Relaxed crystal structures

Sr24V15O60(AsO4) (R3m), relaxed in r2SCAN:
{"group": "R3m", "cell": {"a": 11.216, "c": 40.23}, "sites": [["Sr", "3a", 0, 0, 0], ["Sr", "3a", 0, 0, 0.1011], ["Sr", "3a", 0, 0, 0.2021], ["Sr", "3a", 0, 0, 0.4993], ["Sr", "3a", 0, 0, 0.601], ["Sr", "3a", 0, 0, 0.7019], ["Sr", "9b", 0.1661, 0.8339, 0.0354], ["Sr", "9b", 0.1659, 0.8341, 0.3334], ["Sr", "9b", 0.1663, 0.8337, 0.5353], ["Sr", "9b", 0.1664, 0.8336, 0.9344], ["Sr", "9b", 0.1667, 0.8333, 0.8335], ["Sr", "9b", 0.1676, 0.8324, 0.4345], ["V", "3a", 0, 0, 0.3041], ["V", "3a", 0, 0, 0.8042], ["V", "3a", 0, 0, 0.898], ["V", "9b", 0.1664, 0.8336, 0.1374], ["V", "9b", 0.1665, 0.8335, 0.7313], ["V", "9b", 0.1668, 0.8332, 0.2314], ["V", "9b", 0.1666, 0.8334, 0.6374], ["As", "3a", 0, 0, 0.3981], ["O", "3a", 0, 0, 0.262], ["O", "3a", 0, 0, 0.4398], ["O", "3a", 0, 0, 0.7621], ["O", "3a", 0, 0, 0.9401], ["O", "9b", 0.0823, 0.9177, 0.3842], ["O", "9b", 0.083, 0.917, 0.8836], ["O", "9b", 0.0836, 0.9164, 0.1519], ["O", "9b", 0.0837, 0.9163, 0.6518], ["O", "9b", 0.1655, 0.8345, 0.0953], ["O", "9b", 0.1659, 0.8341, 0.7734], ["O", "9b", 0.1671, 0.8329, 0.2734], ["O", "9b", 0.1667, 0.8333, 0.5954], ["O", "9b", 0.2497, 0.7503, 0.2168], ["O", "9b", 0.2504, 0.7496, 0.4853], ["O", "9b", 0.2495, 0.7505, 0.717], ["O", "9b", 0.2504, 0.7496, 0.9851], ["O", "18c", 0.0008, 0.2505, 0.2171], ["O", "18c", 0.0006, 0.2503, 0.7169], ["O", "18c", 0.0834, 0.416, 0.1517], ["O", "18c", 0.0837, 0.4163, 0.6518]]}

Sr24V15SbO64 (R3m), relaxed in r2SCAN:
{"group": "R3m", "cell": {"a": 11.258, "c": 40.252}, "sites": [["Sr", "3a", 0, 0, 0], ["Sr", "3a", 0, 0, 0.0994], ["Sr", "3a", 0, 0, 0.2004], ["Sr", "3a", 0, 0, 0.4981], ["Sr", "3a", 0, 0, 0.5992], ["Sr", "3a", 0, 0, 0.7], ["Sr", "9b", 0.1641, 0.8359, 0.5332], ["Sr", "9b", 0.167, 0.833, 0.0336], ["Sr", "9b", 0.1673, 0.8327, 0.3317], ["Sr", "9b", 0.1675, 0.8325, 0.8316], ["Sr", "9b", 0.1676, 0.8324, 0.4326], ["Sr", "9b", 0.1705, 0.8295, 0.9331], ["V", "3a", 0, 0, 0.303], ["V", "3a", 0, 0, 0.3964], ["V", "3a", 0, 0, 0.8023], ["V", "9b", 0.1661, 0.8339, 0.2296], ["V", "9b", 0.166, 0.834, 0.7296], ["V", "9b", 0.1667, 0.8333, 0.1355], ["V", "9b", 0.1674, 0.8326, 0.6355], ["Sb", "3a", 0, 0, 0.8967], ["O", "3a", 0, 0, 0.2609], ["O", "3a", 0, 0, 0.4384], ["O", "3a", 0, 0, 0.7602], ["O", "3a", 0, 0, 0.9426], ["O", "9b", 0.0829, 0.9171, 0.3822], ["O", "9b", 0.0839, 0.9161, 0.1498], ["O", "9b", 0.0841, 0.9159, 0.6492], ["O", "9b", 0.0904, 0.9096, 0.8815], ["O", "9b", 0.1646, 0.8354, 0.2717], ["O", "9b", 0.1649, 0.8351, 0.7716], ["O", "9b", 0.1663, 0.8337, 0.0935], ["O", "9b", 0.1695, 0.8305, 0.5933], ["O", "9b", 0.2493, 0.7507, 0.2153], ["O", "9b", 0.2492, 0.7508, 0.7158], ["O", "9b", 0.2508, 0.7492, 0.4836], ["O", "9b", 0.2507, 0.7493, 0.984], ["O", "18c", 0.0008, 0.2496, 0.7152], ["O", "18c", 0.0018, 0.2485, 0.2151], ["O", "18c", 0.0824, 0.4144, 0.6503], ["O", "18c", 0.0842, 0.4164, 0.1498]]}

Sr24PaV15O64 (R3m), relaxed in r2SCAN:
{"group": "R3m", "cell": {"a": 11.289, "c": 40.362}, "sites": [["Sr", "3a", 0, 0, 0], ["Sr", "3a", 0, 0, 0.0938], ["Sr", "3a", 0, 0, 0.1936], ["Sr", "3a", 0, 0, 0.4921], ["Sr", "3a", 0, 0, 0.5918], ["Sr", "3a", 0, 0, 0.6926], ["Sr", "9b", 0.1679, 0.8321, 0.3246], ["Sr", "9b", 0.1675, 0.8325, 0.5261], ["Sr", "9b", 0.168, 0.832, 0.8249], ["Sr", "9b", 0.1691, 0.8309, 0.4261], ["Sr", "9b", 0.1695, 0.8305, 0.0277], ["Sr", "9b", 0.1745, 0.8255, 0.9259], ["Pa", "3a", 0, 0, 0.8962], ["V", "3a", 0, 0, 0.2967], ["V", "3a", 0, 0, 0.3903], ["V", "3a", 0, 0, 0.7949], ["V", "9b", 0.1636, 0.8364, 0.7233], ["V", "9b", 0.1655, 0.8345, 0.2229], ["V", "9b", 0.1673, 0.8327, 0.1292], ["V", "9b", 0.1724, 0.8276, 0.6285], ["O", "3a", 0, 0, 0.2546], ["O", "3a", 0, 0, 0.4322], ["O", "3a", 0, 0, 0.7527], ["O", "3a", 0, 0, 0.9448], ["O", "9b", 0.0826, 0.9174, 0.3758], ["O", "9b", 0.0843, 0.9157, 0.1431], ["O", "9b", 0.0867, 0.9133, 0.6387], ["O", "9b", 0.0935, 0.9065, 0.8729], ["O", "9b", 0.1587, 0.8413, 0.765], ["O", "9b", 0.1622, 0.8378, 0.2649], ["O", "9b", 0.1673, 0.8327, 0.0873], ["O", "9b", 0.1884, 0.8116, 0.5865], ["O", "9b", 0.248, 0.752, 0.7117], ["O", "9b", 0.2491, 0.7509, 0.2094], ["O", "9b", 0.2509, 0.7491, 0.476], ["O", "9b", 0.251, 0.749, 0.9775], ["O", "18c", 0.0001, 0.2469, 0.708], ["O", "18c", 0.0025, 0.2468, 0.2083], ["O", "18c", 0.0814, 0.4134, 0.6453], ["O", "18c", 0.0845, 0.4168, 0.1434]]}

Sr24TaV15O64 (R3m), relaxed in r2SCAN:
{"group": "R3m", "cell": {"a": 11.259, "c": 40.236}, "sites": [["Sr", "3a", 0, 0, 0], ["Sr", "3a", 0, 0, 0.0992], ["Sr", "3a", 0, 0, 0.2002], ["Sr", "3a", 0, 0, 0.4979], ["Sr", "3a", 0, 0, 0.599], ["Sr", "3a", 0, 0, 0.6997], ["Sr", "9b", 0.1642, 0.8358, 0.533], ["Sr", "9b", 0.1671, 0.8329, 0.0335], ["Sr", "9b", 0.1672, 0.8328, 0.3315], ["Sr", "9b", 0.1675, 0.8325, 0.8316], ["Sr", "9b", 0.1677, 0.8323, 0.4324], ["Sr", "9b", 0.1698, 0.8302, 0.9327], ["Ta", "3a", 0, 0, 0.8967], ["V", "3a", 0, 0, 0.3027], ["V", "3a", 0, 0, 0.3962], ["V", "3a", 0, 0, 0.8021], ["V", "9b", 0.1663, 0.8337, 0.2294], ["V", "9b", 0.166, 0.834, 0.7295], ["V", "9b", 0.1666, 0.8334, 0.1354], ["V", "9b", 0.1676, 0.8324, 0.6353], ["O", "3a", 0, 0, 0.2606], ["O", "3a", 0, 0, 0.4382], ["O", "3a", 0, 0, 0.76], ["O", "3a", 0, 0, 0.942], ["O", "9b", 0.0828, 0.9172, 0.3819], ["O", "9b", 0.0839, 0.9161, 0.1497], ["O", "9b", 0.0842, 0.9158, 0.6489], ["O", "9b", 0.089, 0.911, 0.8812], ["O", "9b", 0.1653, 0.8347, 0.2715], ["O", "9b", 0.1646, 0.8354, 0.7715], ["O", "9b", 0.1662, 0.8338, 0.0934], ["O", "9b", 0.1704, 0.8296, 0.5931], ["O", "9b", 0.2494, 0.7506, 0.2151], ["O", "9b", 0.2491, 0.7509, 0.7157], ["O", "9b", 0.2508, 0.7492, 0.4834], ["O", "9b", 0.2507, 0.7493, 0.9836], ["O", "18c", 0.0008, 0.2495, 0.7149], ["O", "18c", 0.0019, 0.2489, 0.215], ["O", "18c", 0.0827, 0.4148, 0.6502], ["O", "18c", 0.0842, 0.4165, 0.1496]]}

Sr24V15O60(PO4) (R3m), relaxed in r2SCAN:
{"group": "R3m", "cell": {"a": 11.19, "c": 40.206}, "sites": [["Sr", "3a", 0, 0, 0], ["Sr", "3a", 0, 0, 0.1011], ["Sr", "3a", 0, 0, 0.2022], ["Sr", "3a", 0, 0, 0.4976], ["Sr", "3a", 0, 0, 0.6009], ["Sr", "3a", 0, 0, 0.7016], ["Sr", "9b", 0.1649, 0.8351, 0.3334], ["Sr", "9b", 0.1652, 0.8348, 0.434], ["Sr", "9b", 0.1658, 0.8342, 0.5352], ["Sr", "9b", 0.1663, 0.8337, 0.8333], ["Sr", "9b", 0.1657, 0.8343, 0.9343], ["Sr", "9b", 0.1676, 0.8324, 0.0356], ["V", "3a", 0, 0, 0.304], ["V", "3a", 0, 0, 0.8036], ["V", "3a", 0, 0, 0.8977], ["V", "9b", 0.166, 0.834, 0.1373], ["V", "9b", 0.1672, 0.8328, 0.2313], ["V", "9b", 0.1666, 0.8334, 0.6374], ["V", "9b", 0.1668, 0.8332, 0.7312], ["P", "3a", 0, 0, 0.398], ["O", "3a", 0, 0, 0.262], ["O", "3a", 0, 0, 0.4363], ["O", "3a", 0, 0, 0.7615], ["O", "3a", 0, 0, 0.9399], ["O", "9b", 0.0755, 0.9245, 0.3851], ["O", "9b", 0.0834, 0.9166, 0.1523], ["O", "9b", 0.0831, 0.9169, 0.8834], ["O", "9b", 0.0836, 0.9164, 0.6517], ["O", "9b", 0.164, 0.836, 0.0953], ["O", "9b", 0.167, 0.833, 0.5953], ["O", "9b", 0.167, 0.833, 0.7732], ["O", "9b", 0.1682, 0.8318, 0.2734], ["O", "9b", 0.2499, 0.7501, 0.2164], ["O", "9b", 0.2502, 0.7498, 0.4847], ["O", "9b", 0.2497, 0.7503, 0.7169], ["O", "9b", 0.2502, 0.7498, 0.985], ["O", "18c", 0.0008, 0.2509, 0.217], ["O", "18c", 0.0818, 0.4149, 0.3835], ["O", "18c", 0.0835, 0.4163, 0.6518], ["O", "18c", 0.0842, 0.4171, 0.1513]]}

Sr24NbV15O64 (R3m), relaxed in r2SCAN:
{"group": "R3m", "cell": {"a": 11.257, "c": 40.236}, "sites": [["Sr", "3a", 0, 0, 0], ["Sr", "3a", 0, 0, 0.0992], ["Sr", "3a", 0, 0, 0.2002], ["Sr", "3a", 0, 0, 0.4979], ["Sr", "3a", 0, 0, 0.599], ["Sr", "3a", 0, 0, 0.6997], ["Sr", "9b", 0.1645, 0.8355, 0.5329], ["Sr", "9b", 0.1671, 0.8329, 0.0334], ["Sr", "9b", 0.1671, 0.8329, 0.3315], ["Sr", "9b", 0.1676, 0.8324, 0.4324], ["Sr", "9b", 0.1675, 0.8325, 0.8315], ["Sr", "9b", 0.1696, 0.8304, 0.9327], ["Nb", "3a", 0, 0, 0.8966], ["V", "3a", 0, 0, 0.3027], ["V", "3a", 0, 0, 0.3962], ["V", "3a", 0, 0, 0.8021], ["V", "9b", 0.1663, 0.8337, 0.2294], ["V", "9b", 0.166, 0.834, 0.7294], ["V", "9b", 0.1667, 0.8333, 0.1354], ["V", "9b", 0.1676, 0.8324, 0.6353], ["O", "3a", 0, 0, 0.2606], ["O", "3a", 0, 0, 0.4382], ["O", "3a", 0, 0, 0.76], ["O", "3a", 0, 0, 0.9418], ["O", "9b", 0.0828, 0.9172, 0.3819], ["O", "9b", 0.0839, 0.9161, 0.1497], ["O", "9b", 0.0842, 0.9158, 0.6489], ["O", "9b", 0.089, 0.911, 0.8812], ["O", "9b", 0.1654, 0.8346, 0.2715], ["O", "9b", 0.1647, 0.8353, 0.7715], ["O", "9b", 0.1663, 0.8337, 0.0934], ["O", "9b", 0.1705, 0.8295, 0.5931], ["O", "9b", 0.2494, 0.7506, 0.2151], ["O", "9b", 0.2492, 0.7508, 0.7157], ["O", "9b", 0.2507, 0.7493, 0.4833], ["O", "9b", 0.2507, 0.7493, 0.9836], ["O", "18c", 0.0008, 0.2496, 0.7149], ["O", "18c", 0.0019, 0.2489, 0.215], ["O", "18c", 0.0828, 0.415, 0.6502], ["O", "18c", 0.0842, 0.4164, 0.1496]]}
